Relaxed structures: amorphous SiO2/HfO2 with an oxide layer of 75% Cs and 25% Na

Each slab has the added oxide between SiO2 below and HfO2 above. Learned potentials melted, quenched and relaxed it. DFT then relaxed only its middle, for up to 12 steps.

A slab (Cs6Hf24Na2O100Si24), relaxed in r2SCAN:
156
Lattice="10.5 0 0 0 10.5 0 0 0 30" pbc="T T F"
O 0.666 5.363 5.239
O 9.705 2.914 5.321
O 2.442 7.147 5.609
O 10.183 0.298 5.748
O 4.953 0.424 5.68
O 7.594 1.298 5.76
O 0.193 8.203 5.846
O 2.316 9.972 5.846
Si 9.18 1.547 6.098
Si 10.303 4.247 6.055
O 4.221 5.457 6.088
Si 0.956 6.766 6.063
O 5.508 2.968 6.215
O 4.506 8.368 6.308
Si 0.749 9.684 6.312
Si 6.073 1.426 6.362
O 6.653 5.391 6.353
Si 3.874 9.891 6.383
O 9.153 5.271 6.514
Si 3.725 6.947 6.545
Si 5.353 4.503 6.732
O 0.578 3.699 7.376
Si 7.882 5.614 7.358
O 9.308 1.839 7.697
O 0.909 6.389 7.662
O 6.154 0.969 7.928
O 0.769 9.697 7.945
O 3.804 10.355 7.947
O 7.91 7.113 8.009
O 3.369 6.848 8.141
Na 2.994 3.049 8.28
O 5.13 4.514 8.353
Si 10.492 2.656 8.472
O 7.689 4.542 8.58
O 1.204 1.643 8.85
Si 2.011 6.292 8.848
Si 4.909 0.551 8.897
Si 0.887 0.035 9.318
O 2.288 4.823 9.568
Si 7.694 7.279 9.579
O 4.069 1.7 9.749
O 9.743 3.428 9.688
Si 5.824 5.005 9.809
O 6.266 6.592 9.842
O 5.558 10.027 9.913
O 8.126 8.728 9.984
O 9.993 0.094 10.14
O 1.464 7.188 10.073
O 2.1 9.855 10.1
Si 8.435 4.318 10.209
O 8.774 6.17 10.273
O 6.856 4.034 10.641
O 4.569 5.113 10.797
Si 8.664 9.983 10.907
O 7.447 0.487 11.141
Si 3.071 4.716 11.065
Si 3.776 1.75 11.428
O 3.086 3.212 11.625
Si 2.768 9.71 11.601
Si 5.842 10.251 11.563
Si 1.468 7.079 11.704
O 8.993 4.493 11.844
O 4.292 9.382 11.806
O 2.582 0.793 12.03
O 5.182 1.258 12.038
Si 9.073 6.101 11.984
O 2.416 5.8 12.061
O 0.031 6.68 12.285
O 1.903 8.509 12.314
O 9.149 9.309 12.297
O 6.546 9.179 12.599
O 7.984 6.985 12.72
Si 7.944 8.612 13.251
Cs 10.172 1.859 13.423
O 8.154 8.792 14.766
O 0.862 3.038 15.296
Cs 0.925 5.752 15.663
Cs 0.81 9.518 15.727
Cs 4.202 2.797 16.116
Cs 4.974 8.764 16.141
Cs 7.834 3.066 16.338
Na 7.958 10.167 16.517
O 2.323 0.939 16.947
O 9.836 0.98 16.964
O 6.136 0.839 17.098
Hf 0.82 2.683 17.231
O 2.201 4.153 17.637
O 10.023 4.236 17.601
O 4.368 6.897 18.548
O 7.813 6.97 18.591
O 0.885 9.4 18.619
O 4.668 4.395 18.661
O 7.59 4.479 18.689
O 0.881 6.476 18.708
O 4.346 9.634 18.667
O 7.837 9.812 18.733
Hf 2.489 0.348 18.835
Hf 9.763 0.394 18.944
Hf 5.926 0.493 19.007
Hf 2.755 5.548 19.002
Hf 9.463 5.638 18.999
O 0.932 1.593 19.147
Hf 6.104 5.847 19.135
O 3.972 1.627 19.255
O 8.653 1.894 19.352
O 6.193 2.071 20.246
Hf 7.87 8.42 20.225
Hf 4.467 3.231 20.297
Hf 7.83 3.303 20.325
Hf 0.882 8.171 20.265
Hf 4.309 8.352 20.269
O 2.648 7.164 20.437
O 9.578 7.25 20.389
O 6.096 7.271 20.517
O 2.816 4.435 20.628
O 9.443 4.558 20.651
O 2.604 9.721 20.683
O 6.076 9.744 20.707
O 9.647 9.755 20.694
O 6.088 4.588 20.781
O 0.86 3.323 22.398
O 4.363 3.321 22.393
O 7.862 3.325 22.392
O 0.869 8.574 22.38
O 4.363 8.572 22.39
O 7.862 8.574 22.383
O 0.867 0.603 22.576
O 4.368 0.599 22.589
O 7.865 0.602 22.584
O 0.868 5.848 22.582
O 4.366 5.848 22.583
O 7.866 5.852 22.581
Hf 2.617 4.733 22.876
Hf 6.116 4.735 22.872
Hf 9.615 4.737 22.877
Hf 2.615 9.986 22.868
Hf 6.116 9.986 22.874
Hf 9.616 9.989 22.862
Hf 0.865 2.068 23.978
Hf 4.367 2.071 23.978
Hf 7.866 2.073 23.976
Hf 0.869 7.325 23.966
Hf 4.367 7.319 23.973
Hf 7.867 7.324 23.968
O 6.114 3.366 24.347
O 2.61 8.617 24.343
O 6.119 8.614 24.346
O 9.617 8.62 24.333
O 2.612 0.923 24.397
O 6.119 0.923 24.404
O 9.618 0.925 24.394
O 2.615 3.365 24.352
O 9.609 3.369 24.354
O 2.618 6.175 24.398
O 6.117 6.173 24.396
O 9.618 6.18 24.396

A slab (Cs6Hf24Na2O100Si24), relaxed in r2SCAN:
156
Lattice="10.5 0 0 0 10.5 0 0 0 30" pbc="T T F"
O 6.724 8.22 5.136
O 9.567 7.525 5.157
O 1.742 6.793 5.613
O 4.538 7.1 5.657
Si 8.147 7.855 5.925
Si 0.199 6.823 6.135
Si 5.357 8.448 6.074
O 7.968 3.675 6.306
O 10.166 5.298 6.385
Si 3.17 6.574 6.385
O 4.016 9.436 6.416
O 6.979 1.038 6.598
O 5.403 3.307 6.586
O 3.407 5.007 6.637
O 8.493 9.266 6.707
O 7.877 6.436 6.77
Si 6.842 2.643 6.934
Si 8.683 5.002 6.991
O 6.141 8.973 7.431
Si 7.304 10.127 7.419
O 0.11 7.643 7.537
Si 4.506 4.257 7.552
O 3.148 7.397 7.79
Si 3.329 9.028 7.864
O 1.824 9.548 8.114
O 6.963 2.756 8.543
O 5.345 5.358 8.466
O 3.683 3.305 8.563
O 8.854 4.557 8.565
Si 0.592 8.653 8.701
O 7.638 0.006 8.945
O 9.391 1.949 9.191
O 4.172 9.455 9.18
O 10.077 9.801 9.184
Si 8.339 3.189 9.276
Si 9.033 0.416 9.661
O 0.86 7.632 9.945
Si 3.445 3.501 10.129
Si 5.348 5.813 10.067
O 1.975 4.155 10.347
O 4.591 7.198 10.396
Si 4.197 8.761 10.647
O 3.45 2.056 10.849
O 7.944 3.407 10.817
O 4.558 4.542 10.761
O 6.812 6.031 10.76
O 8.835 0.45 11.252
O 9.304 6.812 11.33
Si 0.377 7.229 11.443
O 2.798 8.812 11.422
O 5.189 9.659 11.529
O 10.3 3.787 11.846
Si 1.307 4.31 11.807
Si 7.859 6.446 11.952
O 1.206 5.924 12.085
Si 8.748 3.644 12.188
O 1.652 0.528 12.279
Si 2.776 1.689 12.29
O 6.508 1.116 12.444
O 0.508 8.512 12.421
Si 8.086 0.847 12.628
Si 1.904 9.391 12.677
O 2.167 3.205 12.759
O 8.116 5.023 12.809
Si 5.306 0.102 12.852
O 7.325 7.63 12.907
O 8.629 2.326 13.134
O 4.029 1.093 13.16
O 8.323 10.108 13.643
Cs 5.255 4.123 13.942
O 5.804 9.569 14.002
Si 7.293 8.852 14.086
O 2.436 9.206 14.125
O 7.696 8.272 15.475
O 5.982 2.142 15.594
Cs 9.37 5.773 15.606
Cs 0.17 9.189 15.872
Cs 9.11 2.159 16.327
Cs 2.368 2.405 16.38
Cs 4.095 7.426 16.454
O 7.364 4.298 17.107
O 4.415 4.23 17.233
O 0.362 4.254 17.203
Hf 5.873 2.946 17.298
Na 7.531 8.049 17.685
O 5.372 1.298 18.619
O 9.272 6.251 18.702
O 9.67 8.838 18.673
O 5.599 8.983 18.678
O 9.762 0.982 18.788
O 5.834 6.277 18.814
O 2.363 8.849 18.755
O 2.333 0.857 18.889
O 2.399 3.612 18.921
O 2.395 6.093 18.867
Hf 0.605 4.737 19.048
Hf 7.621 5.088 19.009
Na 7.644 10.287 19.098
Hf 4.05 4.808 19.25
Hf 0.663 10.028 19.333
Hf 4.029 10.043 19.254
O 6.122 3.717 19.41
O 8.985 3.69 19.407
Hf 9.38 7.534 20.343
Hf 9.474 2.084 20.425
Hf 2.333 2.244 20.423
Hf 2.328 7.424 20.412
Hf 5.848 7.584 20.385
O 7.613 8.521 20.444
Hf 5.698 2.114 20.496
O 0.627 3.317 20.592
O 4.05 3.358 20.73
O 4.049 8.646 20.709
O 7.566 1.268 20.806
O 0.573 6.118 20.799
O 0.644 8.638 20.772
O 0.646 0.808 20.949
O 4.113 0.796 20.897
O 7.591 6.013 20.872
O 4.093 6.116 20.869
O 2.34 2.009 22.562
O 5.852 2.01 22.559
O 9.345 2.016 22.56
O 2.349 7.258 22.555
O 5.844 7.261 22.557
O 9.344 7.264 22.554
O 5.845 4.731 22.747
O 2.346 4.729 22.751
O 9.345 4.736 22.755
O 2.343 9.981 22.752
O 5.844 9.983 22.756
O 9.344 9.986 22.751
Hf 0.594 0.601 23.044
Hf 4.094 0.595 23.043
Hf 7.594 0.601 23.044
Hf 0.596 5.848 23.037
Hf 4.095 5.847 23.038
Hf 7.594 5.85 23.037
Hf 2.344 3.262 24.145
Hf 5.846 3.264 24.142
Hf 9.345 3.263 24.146
Hf 2.343 8.509 24.14
Hf 5.843 8.51 24.143
Hf 9.343 8.514 24.139
O 0.592 1.968 24.52
O 4.097 1.967 24.512
O 7.599 1.969 24.52
O 0.597 7.217 24.509
O 4.095 7.215 24.513
O 7.593 7.218 24.512
O 0.596 4.411 24.569
O 4.095 4.409 24.568
O 7.592 4.412 24.566
O 0.592 9.659 24.568
O 4.091 9.657 24.571
O 7.594 9.659 24.569

A slab (Cs6Hf24Na2O100Si24), relaxed in r2SCAN:
156
Lattice="10.5 0 0 0 10.5 0 0 0 30" pbc="T T F"
O 8.241 4.316 5.232
O 5.349 4.508 5.364
O 0.232 5.026 5.351
O 10.277 2.437 5.753
O 2.716 5.594 5.765
O 0.695 7.567 5.822
Si 9.689 3.949 5.937
Si 6.854 4.629 6.047
O 0.072 10.287 6
O 8.18 1.117 6.194
Si 1.188 6.043 6.169
O 2.595 9.152 6.181
Si 3.985 4.705 6.29
O 5.634 1.477 6.413
O 3.477 3.138 6.529
Si 0.996 9.025 6.488
Si 9.772 1.103 6.552
O 6.851 6.189 6.556
O 5.046 8.304 6.993
Si 7.044 1.832 7.108
Si 4.295 1.884 7.226
O 6.988 3.467 7.198
Si 3.743 9.258 7.33
O 3.729 0.395 7.543
O 4.532 5.652 7.541
Si 5.669 6.847 7.496
O 9.613 4.097 7.565
O 0.929 5.877 7.78
O 0.747 9.041 8.099
O 9.845 1.242 8.203
O 7.288 1.22 8.605
O 4.702 2.615 8.61
Si 10.188 5.199 8.603
O 3.22 8.6 8.723
O 8.946 6.193 8.888
O 6.398 7.083 8.921
Si 1.723 8.669 9.344
Si 8.715 1.271 9.386
Si 7.658 6.572 9.749
O 0.277 4.602 9.97
Si 4.706 2.847 10.222
O 1.661 7.269 10.16
O 8.565 2.568 10.384
O 8.911 0.049 10.46
O 4.777 4.438 10.526
O 1.338 9.763 10.493
O 7.379 5.303 10.672
O 7.919 7.848 10.69
O 6.009 2.133 10.955
O 3.386 2.255 10.954
Si 7.462 2.491 11.61
Si 0.306 4.565 11.603
Si 2.179 6.954 11.677
O 3.725 6.549 11.758
O 10.152 8.06 11.916
Si 0.781 9.245 11.936
Si 4.55 5.15 11.984
Si 8.904 0.076 12.101
O 1.136 3.243 12.057
O 9.355 4.767 12.223
O 1.243 5.778 12.213
Si 8.56 7.893 12.15
Si 7.592 5.207 12.292
Si 2.684 2.751 12.394
O 8.007 1.3 12.591
O 2.027 8.374 12.558
O 10.468 10.492 12.616
O 7.304 3.639 12.705
O 5.915 5.586 12.71
O 3.599 4.104 12.811
O 8.112 9.318 12.786
O 8.075 6.655 13.045
Cs 4.936 10.237 13.007
O 2.739 1.654 13.507
Cs 10.393 6.028 15.043
Cs 0.012 2.122 15.733
Cs 6.638 5.72 15.794
Cs 3.744 3.004 16.039
Cs 3.074 9.735 16.24
O 6.001 0.796 16.637
O 0.847 7.895 16.694
Na 7.866 9.98 16.654
O 5.013 7.601 16.852
O 1.096 4.421 16.956
Na 2.768 6.419 17.075
O 2.069 1.651 18.321
Hf 5.836 0.83 18.539
O 7.139 2.814 18.487
O 9.529 6.077 18.456
Hf 0.228 7.868 18.508
O 6.947 9.313 18.468
O 9.608 9.713 18.468
O 4.265 5.608 18.586
O 6.795 5.986 18.622
O 4.6 2.549 18.66
O 9.99 2.523 18.713
Hf 5.569 7.808 18.692
O 4.446 9.7 18.657
Hf 0.407 4.497 18.769
O 1.61 9.287 19.104
Hf 0.554 0.662 19.198
Hf 5.813 4.231 19.161
O 1.546 6.425 19.157
O 1.962 4.054 20.001
O 7.254 0.808 20.073
Hf 3.112 2.363 20.062
Hf 8.415 2.576 20.099
Hf 8.222 9.475 20.113
Hf 3.125 5.789 20.183
Hf 8.254 6.102 20.156
Hf 3.221 9.676 20.227
O 4.104 7.724 20.422
O 7.07 7.775 20.427
O 9.653 7.822 20.516
O 4.463 0.799 20.628
O 7.179 4.296 20.584
O 9.674 4.371 20.567
O 1.893 0.793 20.69
O 9.662 0.771 20.671
O 4.426 4.18 20.695
O 3.257 2.525 22.285
O 8.507 2.518 22.286
O 3.256 6.02 22.285
O 8.506 6.022 22.285
O 3.255 9.518 22.284
O 8.505 9.521 22.286
O 0.537 2.519 22.481
O 5.785 2.52 22.483
O 0.535 6.015 22.482
O 5.785 6.021 22.48
O 0.533 9.518 22.482
O 5.786 9.521 22.482
Hf 4.673 0.769 22.766
Hf 9.922 0.77 22.768
Hf 4.671 4.27 22.768
Hf 9.921 4.267 22.769
Hf 4.671 7.771 22.767
Hf 9.92 7.767 22.767
Hf 2.009 2.519 23.872
Hf 7.259 2.519 23.872
Hf 2.009 6.016 23.872
Hf 7.257 6.02 23.871
Hf 2.008 9.517 23.869
Hf 7.259 9.52 23.873
O 3.305 0.771 24.237
O 8.556 0.772 24.243
O 3.305 4.272 24.244
O 8.553 4.27 24.24
O 3.306 7.769 24.242
O 8.556 7.77 24.244
O 0.864 0.769 24.295
O 6.113 0.769 24.297
O 0.862 4.267 24.298
O 6.112 4.271 24.295
O 0.864 7.767 24.292
O 6.114 7.772 24.294

A slab (Cs6Hf24Na2O100Si24), relaxed in r2SCAN:
156
Lattice="10.5 0 0 0 10.5 0 0 0 30" pbc="T T F"
O 6.974 1.133 5.245
O 4.211 0.313 5.426
O 9.504 0.503 5.435
O 8.792 3.213 5.435
O 1.548 0.157 5.469
Si 8.408 1.641 5.834
O 10.424 8.464 5.963
Si 5.689 0.572 6.096
Si 2.854 0.858 6.141
O 9.564 5.928 6.083
Si 0.152 10.073 6.129
O 3.076 2.492 6.216
Si 8.686 4.574 6.38
O 7.142 5.053 6.362
O 6.045 9.573 6.59
Si 9.586 7.378 6.86
O 4.683 4.481 6.979
O 8.088 7.968 6.959
O 5.433 1.809 7.132
Si 4.251 2.934 7.278
Si 5.97 5.375 7.426
O 8.391 1.663 7.469
O 5.741 6.997 7.505
Si 6.633 8.383 7.503
O 2.651 0.529 7.752
O 0.504 2.255 7.807
O 0.215 10.229 7.764
O 9.149 4.119 7.874
Si 9.465 2.589 8.27
Si 1.196 0.878 8.386
O 10.138 7.206 8.394
O 3.826 2.789 8.818
O 6.43 4.784 8.861
O 6.766 9.087 8.945
O 9.307 2.275 9.82
O 0.795 5.064 9.778
Si 0.009 6.507 9.8
O 1.145 1.132 9.987
Si 3.87 2.993 10.416
Si 6.252 4.582 10.445
O 1.042 7.529 10.543
Si 6.865 9.52 10.482
O 4.701 4.335 10.723
O 9.281 6.178 10.844
Si 10.46 1.845 10.871
O 5.293 9.551 10.907
O 7.408 0.45 11.041
O 4.38 1.614 11.14
O 7.007 3.319 11.106
O 2.498 3.489 11.077
O 8.015 8.534 11.111
Si 1.198 4.419 11.229
O 6.739 5.905 11.241
O 2.648 10.129 11.533
Si 4.225 0.049 11.606
O 0.215 3.218 11.709
O 9.886 0.756 11.895
Si 8.17 5.884 12.013
Si 1.177 7.326 12.155
O 1.271 5.66 12.322
Si 8.341 0.652 12.37
Si 8.759 8.418 12.57
O 10.345 8.114 12.705
Si 7.197 3.37 12.768
O 8.404 4.524 12.84
O 2.43 7.985 12.926
Si 2.636 9.639 13.148
O 7.862 1.929 13.19
O 8.102 7.059 13.155
O 4.282 10.155 13.222
O 8.332 9.8 13.316
O 5.96 3.741 13.641
Cs 3.372 2.599 14.209
O 1.818 10.281 14.291
Cs 5.097 6.569 14.534
Na 1.529 0.691 16.344
Cs 7.936 3.866 16.328
Cs 5.057 9.967 16.321
Cs 9.338 9.273 16.443
Cs 1.065 4.537 16.528
O 10.072 1.577 16.899
O 3.191 6.559 16.864
O 3.303 2.007 16.951
O 6.431 6.316 17.137
Na 4.65 4.748 17.33
O 7.991 0.147 18.637
O 1.574 0.43 18.631
O 9.302 5.257 18.583
Hf 3.086 7.155 18.682
O 1.236 8.232 18.73
O 4.872 8.358 18.704
O 4.964 0.539 18.845
Hf 10.202 1.636 18.803
O 1.338 2.966 18.844
O 5.184 3.074 18.822
Hf 3.185 1.764 18.887
O 8.372 2.74 18.924
Hf 6.468 6.974 18.936
O 8.428 7.874 18.948
O 1.653 5.755 19.26
Hf 6.686 1.554 19.361
O 4.499 5.845 19.394
Hf 10.27 6.822 19.425
O 10.085 0.136 20.238
O 6.881 5.402 20.159
Hf 8.571 4.263 20.289
Hf 8.332 9.468 20.318
Hf 1.432 9.649 20.287
Hf 1.294 4.183 20.445
Hf 5.123 4.262 20.413
Hf 4.832 9.61 20.392
O 3.139 0.321 20.574
O 3.208 3.282 20.696
O 3.123 8.245 20.741
O 6.647 0.232 20.822
O 10.185 2.921 20.811
O 6.569 8.218 20.79
O 6.729 2.971 20.904
O 10.165 5.496 20.924
O 10.166 8.236 20.888
O 1.42 4.142 22.507
O 4.912 4.142 22.504
O 8.424 4.14 22.507
O 1.419 9.39 22.5
O 4.916 9.389 22.499
O 8.424 9.39 22.501
O 1.417 1.614 22.701
O 4.915 1.613 22.699
O 8.42 1.612 22.696
O 1.416 6.861 22.7
O 4.918 6.862 22.699
O 8.417 6.86 22.695
Hf 3.166 2.729 22.99
Hf 6.667 2.726 22.983
Hf 10.169 2.73 22.988
Hf 3.166 7.976 22.981
Hf 6.668 7.977 22.984
Hf 10.167 7.978 22.982
Hf 1.417 0.138 24.087
Hf 4.916 0.137 24.086
Hf 8.419 0.141 24.086
Hf 1.416 5.391 24.093
Hf 4.916 5.39 24.091
Hf 8.417 5.393 24.09
O 3.166 1.284 24.516
O 6.668 1.286 24.508
O 10.167 1.288 24.515
O 3.169 4.094 24.466
O 6.664 4.095 24.454
O 10.172 4.096 24.465
O 3.166 6.538 24.514
O 6.668 6.538 24.517
O 10.163 6.539 24.513
O 3.169 9.341 24.456
O 6.668 9.345 24.454
O 10.17 9.344 24.457

A slab (Cs6Hf24Na2O100Si24), relaxed in r2SCAN:
156
Lattice="10.5 0 0 0 10.5 0 0 0 30" pbc="T T F"
O 3.003 5.303 5.213
O 2.218 7.992 5.246
O 0.328 6.162 5.446
O 0.389 10.054 5.483
O 3.007 0.001 5.775
O 3.948 2.685 5.766
Si 1.937 6.441 5.75
O 8.006 0.011 5.904
O 5.602 4.932 5.992
O 9.13 8.247 5.972
Si 1.809 9.397 6.008
Si 4.059 4.326 6.058
O 8.254 5.712 6.21
Si 9.542 6.713 6.323
Si 9.46 9.825 6.266
Si 3.913 1.186 6.485
O 5.473 0.71 6.641
Si 6.841 5.403 6.99
Si 6.946 0.243 7.147
O 2.064 6.485 7.376
O 3.537 4.511 7.539
O 1.465 8.93 7.571
O 6.519 6.773 7.813
O 9.767 10.467 7.756
O 3.166 1.264 7.93
O 10.076 6.903 7.85
O 7.048 4.171 8.045
O 6.835 9.361 8.017
O 7.665 1.368 8.098
Si 1.074 7.456 8.211
Si 9.141 1.09 8.773
Si 6.793 7.977 8.872
O 10.055 2.446 9.008
Si 3.372 4.443 9.135
O 1.899 3.745 9.298
Si 3.065 0.584 9.388
O 4.813 3.774 9.529
Si 6.412 3.998 9.543
O 8.292 7.525 9.494
O 3.53 9.522 9.557
Si 0.36 3.619 9.826
O 10.028 5.038 9.826
O 0.723 7.447 9.777
Si 9.694 6.716 9.985
O 1.582 0.756 10.058
O 3.343 5.74 10.088
O 5.729 8.199 10.079
O 8.928 0.388 10.203
O 4.095 1.431 10.301
O 7.008 2.739 10.398
O 6.832 5.315 10.424
Si 4.401 8.842 10.784
O 0.575 2.921 11.325
Si 1.21 1.413 11.509
O 9.58 6.878 11.583
O 3.623 7.713 11.619
Si 3.524 6.065 11.712
Si 8.954 0.259 11.804
Si 4.194 1.103 11.886
O 4.64 10.031 11.914
Si 6.881 2.551 12.009
Si 6.596 5.501 12.034
O 8.424 9.29 12.187
O 0.027 0.555 12.261
O 5.01 5.572 12.262
O 2.619 1.376 12.376
O 7.995 1.443 12.452
O 5.37 2.071 12.462
O 7.115 4.039 12.682
O 2.501 5.414 12.694
O 7.322 6.784 12.698
Si 8.728 7.727 12.697
Cs 10.425 4.876 13.714
Na 3.778 3.606 14.043
O 9.506 7.753 14.049
Cs 1.756 9.55 14.568
O 3.752 1.566 14.973
Cs 7.442 1.926 16.198
Cs 4.798 7.46 16.366
Cs 0.758 2.377 16.579
Cs 8.823 6.939 16.624
Hf 4.11 1.119 16.843
O 5.444 10.195 16.956
O 2.348 0.013 17.091
O 9.09 4.048 17.107
O 4.991 3.02 17.431
O 4.009 5.974 18.645
O 7.338 8.393 18.72
O 0.248 8.648 18.731
O 0.053 0.6 18.832
O 0.069 6.008 18.753
O 3.774 8.655 18.782
O 7.376 0.463 18.881
O 3.97 0.684 18.947
Na 2.005 4.88 18.9
O 7.161 5.374 18.885
Hf 5.194 4.383 18.993
Hf 9.269 4.495 18.985
Hf 2.005 9.857 19.018
Hf 5.589 9.668 19.103
O 0.519 3.34 19.225
Hf 9.014 9.594 19.309
O 3.438 3.51 19.689
O 8.776 2.893 20.218
O 5.796 2.904 20.29
Hf 7.229 6.872 20.34
Hf 3.735 7.131 20.335
Hf 0.13 1.837 20.364
Hf 0.353 7.133 20.378
Hf 7.29 1.65 20.496
Hf 3.942 1.88 20.505
O 5.566 8.173 20.512
O 2.023 8.408 20.525
O 2.011 0.796 20.697
O 9.009 8.189 20.668
O 5.57 0.374 20.891
O 9.039 0.404 20.931
O 5.46 5.67 20.864
O 8.999 5.68 20.858
O 2.03 5.897 20.884
O 0.27 1.636 22.545
O 3.772 1.634 22.548
O 7.269 1.635 22.544
O 0.279 6.882 22.529
O 3.772 6.882 22.532
O 7.276 6.885 22.531
O 0.274 4.354 22.729
O 3.776 4.352 22.731
O 7.274 4.355 22.724
O 0.275 9.608 22.733
O 3.774 9.607 22.736
O 7.273 9.608 22.739
Hf 2.024 0.223 23.027
Hf 5.523 0.224 23.032
Hf 9.025 0.224 23.028
Hf 2.026 5.469 23.012
Hf 5.524 5.471 23.01
Hf 9.025 5.473 23.009
Hf 0.272 2.888 24.127
Hf 3.774 2.887 24.13
Hf 7.273 2.89 24.125
Hf 0.276 8.131 24.117
Hf 3.774 8.13 24.119
Hf 7.275 8.133 24.121
O 2.02 1.589 24.502
O 5.525 1.592 24.505
O 9.022 1.594 24.501
O 2.024 4.032 24.545
O 5.525 4.036 24.545
O 9.021 4.038 24.544
O 2.024 6.833 24.487
O 5.527 6.839 24.483
O 9.027 6.84 24.483
O 2.024 9.276 24.549
O 9.027 9.28 24.549
O 5.521 9.279 24.554

A slab (Cs6Hf24Na2O100Si24), relaxed in r2SCAN:
156
Lattice="10.5 0 0 0 10.5 0 0 0 30" pbc="T T F"
O 7.656 1.917 5.444
O 2.867 2.865 5.408
O 5.545 3.432 5.375
O 0.218 3.483 5.37
O 0.972 0.906 5.507
O 0.403 8.743 5.564
O 8.999 10.304 5.563
O 10.279 6.094 5.681
O 8.203 4.44 5.779
Si 1.363 2.436 5.897
Si 7.058 3.302 5.992
Si 9.795 4.607 6.131
O 2.228 7.192 6.093
Si 0.024 10.211 6.085
Si 7.805 0.562 6.309
Si 4.264 2.882 6.255
Si 0.621 7.326 6.304
O 6.435 10.212 6.304
O 4.045 9.175 6.554
O 4.459 1.349 6.783
Si 3.308 7.849 7.102
Si 5.028 10.358 7.087
O 4.31 6.599 7.392
O 1.403 2.57 7.519
O 4.238 3.925 7.512
O 6.815 3.069 7.563
O 10.083 4.404 7.742
O 0.079 10.281 7.722
O 8.265 0.832 7.854
O 2.075 5.135 7.924
O 0.199 7.421 7.888
Si 3.682 5.298 8.146
Si 1.043 3.939 8.318
O 2.537 8.238 8.491
O 5.268 10.115 8.666
Si 9.358 0.05 8.775
Si 1.127 7.835 9.145
Si 6.863 3.404 9.157
O 8.678 9.127 9.158
O 6.694 4.984 9.445
O 3.929 5.688 9.681
O 8.321 3.025 9.803
O 1.109 3.627 9.901
O 5.728 2.605 10.019
O 9.764 0.898 10.062
O 1.225 6.576 10.158
O 0.686 9.026 10.191
Si 5.2 9.552 10.168
O 4.202 8.312 10.4
O 8.12 6.86 10.456
Si 8.082 8.455 10.489
O 6.597 8.973 10.727
Si 8.674 1.841 10.821
Si 4.246 6.748 10.84
Si 7.084 5.673 10.891
O 4.802 0.316 11.09
O 7.34 0.984 11.114
Si 5.812 1.604 11.325
Si 1.845 3.645 11.383
O 3.377 3.784 11.517
O 5.681 6.384 11.462
Si 1.532 6.447 11.739
Si 0.14 9.027 11.726
O 9.021 8.909 11.754
O 3.119 6.679 12.024
O 7.524 4.733 12.064
O 1.375 2.295 12.173
O 1.074 4.965 12.185
O 9.33 2.085 12.278
Na 5.232 4.217 12.486
O 0.75 7.696 12.492
O 0.492 10.367 12.545
O 5.652 2.085 12.82
Si 0.221 1.478 12.927
Cs 3.299 0.455 13.7
Cs 7.725 0.047 14.005
Cs 9.33 4.485 14.102
O 0.167 1.615 14.481
Cs 0.415 9.13 15.945
Cs 5.508 2.279 16.078
Cs 5.392 7.975 16.254
O 3.033 0.242 16.599
O 8.386 0.361 16.646
Na 0.189 1.817 16.658
O 6.974 2.233 18.439
O 1.702 2.25 18.367
O 6.977 5.584 18.441
O 1.727 8.885 18.435
O 6.973 8.896 18.4
Hf 2.992 0.299 18.524
O 9.483 2.194 18.541
O 1.732 5.572 18.512
O 4.208 5.6 18.492
O 9.449 5.573 18.54
O 9.487 8.961 18.544
Hf 8.228 0.302 18.559
O 4.217 2.152 18.55
O 4.231 8.948 18.559
Hf 2.884 3.838 18.972
Hf 8.157 3.847 18.992
Hf 2.88 7.286 19.028
Hf 8.172 7.296 18.995
O 1.488 0.33 20.022
Hf 0.359 2.042 20.019
Hf 5.602 2.035 20.029
Hf 5.576 5.574 20.034
Hf 0.358 9.105 20.026
Hf 5.61 9.105 20.034
O 6.735 0.314 20.065
Hf 0.326 5.565 20.058
O 4.253 0.31 20.44
O 9.502 0.325 20.428
O 1.477 3.822 20.379
O 6.721 3.854 20.373
O 1.463 7.302 20.415
O 6.725 7.298 20.371
O 4.201 3.863 20.509
O 9.458 3.854 20.532
O 4.21 7.276 20.539
O 9.46 7.29 20.535
O 0.124 2.072 22.177
O 5.373 2.071 22.175
O 0.126 5.573 22.178
O 5.375 5.573 22.178
O 0.125 9.071 22.177
O 5.375 9.071 22.178
O 2.846 2.07 22.372
O 8.097 2.069 22.371
O 2.846 5.568 22.373
O 8.097 5.569 22.373
O 2.847 9.067 22.373
O 8.096 9.069 22.373
Hf 3.96 0.319 22.66
Hf 9.21 0.319 22.66
Hf 3.96 3.818 22.661
Hf 9.212 3.818 22.661
Hf 3.961 7.318 22.662
Hf 9.211 7.32 22.661
Hf 1.374 2.067 23.761
Hf 6.624 2.067 23.761
Hf 1.375 5.567 23.763
Hf 6.625 5.567 23.762
Hf 1.375 9.066 23.762
Hf 6.625 9.067 23.761
O 0.079 0.321 24.134
O 5.328 0.322 24.134
O 0.078 3.821 24.135
O 5.329 3.821 24.133
O 0.078 7.323 24.137
O 5.328 7.321 24.136
O 2.52 0.317 24.183
O 7.77 0.317 24.184
O 2.521 3.817 24.186
O 7.771 3.817 24.185
O 2.519 7.315 24.186
O 7.769 7.317 24.185
